Relaxed structures: P63/mmc Lu(10-11) on Pm-3m ZrRu(110)

4 cells of Lu(10-11) on 6 of ZrRu(110), with [11-2-3] along [001]; the film is strained by +3.6% and −0.8% in the plane and −0.9% along its normal. The learned potential PET-MAD placed the film on the substrate, for up to three pairs of terminations. DFT then relaxed up to 6 Å on each side of the interface, with the rest of the substrate held and the rest of the film rigid, and the same atoms of each slab alone.

The interface (Lu40Ru30Zr30), relaxed in r2SCAN+rVV10:
100
Lattice="-6.5082 0 0 -3.2541 -13.8059 0 0 0 35.84" pbc="T T F"
Zr -6.502 -9.204 6.853
Zr -3.248 -9.204 6.853
Zr -6.502 -4.601 6.853
Zr -3.248 -4.601 6.853
Zr -6.502 0 6.853
Zr -3.248 0 6.853
Ru -8.128 -11.508 7.101
Ru -4.874 -11.508 7.101
Ru -8.128 -6.906 7.101
Ru -4.874 -6.906 7.101
Ru -4.874 -2.304 7.101
Ru -1.62 -2.304 7.101
Zr -6.502 -11.505 9.168
Zr -3.248 -11.505 9.168
Ru -8.136 -9.206 9.188
Ru -4.882 -9.206 9.188
Zr -6.502 -6.902 9.168
Zr -3.248 -6.902 9.168
Ru -4.882 -4.604 9.188
Ru -1.628 -4.604 9.188
Zr -6.502 -2.301 9.168
Zr -3.248 -2.301 9.168
Ru -4.882 -0.002 9.188
Ru -1.628 -0.002 9.188
Ru -8.135 -11.505 11.507
Ru -4.881 -11.505 11.507
Zr -6.508 -9.204 11.507
Zr -3.254 -9.204 11.507
Ru -4.881 -6.903 11.507
Ru -1.627 -6.903 11.507
Zr -6.508 -4.602 11.507
Zr -3.254 -4.602 11.507
Ru -4.881 -2.301 11.507
Ru -1.627 -2.301 11.507
Zr -3.254 0 11.507
Zr 0 0 11.507
Ru -4.88 -13.799 13.796
Zr -6.507 -11.501 13.823
Zr -3.256 -11.511 13.806
Ru -8.137 -9.212 13.792
Ru -4.9 -9.206 13.799
Zr -6.518 -6.902 13.82
Zr -3.266 -6.919 13.791
Ru -4.888 -4.606 13.807
Ru -1.625 -4.605 13.793
Zr -6.502 -2.295 13.81
Zr -3.251 -2.309 13.801
Ru -4.874 -0.005 13.791
Ru -8.13 -11.496 16.049
Ru -8.134 -6.91 16.03
Ru -1.62 -2.316 16.034
Zr -9.695 -13.775 16.11
Ru -4.896 -11.532 16.085
Zr -3.358 -9.254 16.077
Zr -6.588 -9.189 16.144
Ru -4.896 -6.904 16.085
Zr -3.27 -4.683 16.074
Zr -6.535 -4.538 16.137
Ru -4.878 -2.294 16.073
Zr -3.154 -0.016 16.088
Lu -3.348 -2.629 18.326
Lu -3.073 -6.963 18.38
Lu -6.314 -6.464 18.527
Lu -6.645 -2.273 18.523
Lu -8.448 -10.3 18.599
Lu -7.858 -13.422 18.75
Lu -4.572 -12.736 18.79
Lu -5.136 -9.508 18.994
Lu -1.77 -4.736 20.953
Lu -7.487 -8.22 21.122
Lu -2.602 -1.273 21.138
Lu -6.62 -11.659 21.231
Lu -5.011 -3.859 21.332
Lu -3.349 -10.81 21.534
Lu -4.228 -7.317 21.505
Lu -5.891 -0.441 21.529
Lu -4.825 -13.033 23.669
Lu -5.638 -9.582 23.669
Lu -6.452 -6.13 23.669
Lu -0.757 -2.679 23.669
Lu -8.041 -12.082 24.126
Lu -2.347 -8.63 24.126
Lu -3.16 -5.179 24.126
Lu -3.974 -1.727 24.126
Lu -3.848 -10.919 26.226
Lu -4.661 -7.468 26.226
Lu -5.474 -4.016 26.226
Lu -6.288 -0.565 26.226
Lu -6.256 -13.408 26.714
Lu -7.07 -9.956 26.714
Lu -7.883 -6.505 26.714
Lu -2.189 -3.053 26.714
Lu -8.555 -12.278 28.7
Lu -2.86 -8.826 28.7
Lu -3.674 -5.375 28.7
Lu -4.487 -1.923 28.7
Lu -5.277 -11.256 29.144
Lu -6.091 -7.804 29.144
Lu -6.904 -4.353 29.144
Lu -1.21 -0.901 29.144

The strained slab of P63/mmc Lu(10-11) alone (Lu40), relaxed in r2SCAN+rVV10:
40
Lattice="-6.5082 0 0 -3.2541 -13.8059 0 0 0 24" pbc="T T F"
Lu -8.607 -10.523 6.669
Lu -2.912 -7.072 6.669
Lu -3.725 -3.62 6.669
Lu -4.54 -0.169 6.67
Lu -4.464 -12.956 7.092
Lu -5.277 -9.505 7.092
Lu -6.09 -6.053 7.093
Lu -6.904 -2.602 7.093
Lu -6.735 -11.798 9.142
Lu -7.548 -8.347 9.142
Lu -1.854 -4.895 9.142
Lu -2.667 -1.443 9.142
Lu -3.472 -10.859 9.615
Lu -4.286 -7.407 9.615
Lu -5.099 -3.956 9.615
Lu -5.913 -0.504 9.615
Lu -4.933 -13.109 11.774
Lu -5.747 -9.658 11.774
Lu -6.56 -6.206 11.774
Lu -0.865 -2.755 11.774
Lu -8.15 -12.158 12.23
Lu -2.455 -8.706 12.23
Lu -3.269 -5.255 12.23
Lu -4.082 -1.803 12.23
Lu -3.956 -10.995 14.331
Lu -4.769 -7.543 14.331
Lu -5.583 -4.092 14.331
Lu -6.396 -0.641 14.331
Lu -6.364 -13.484 14.819
Lu -7.178 -10.032 14.819
Lu -7.991 -6.581 14.819
Lu -2.297 -3.129 14.819
Lu -8.663 -12.354 16.804
Lu -2.969 -8.902 16.804
Lu -3.782 -5.451 16.804
Lu -4.596 -1.999 16.804
Lu -5.385 -11.332 17.248
Lu -6.199 -7.88 17.248
Lu -7.012 -4.429 17.248
Lu -1.318 -0.977 17.248
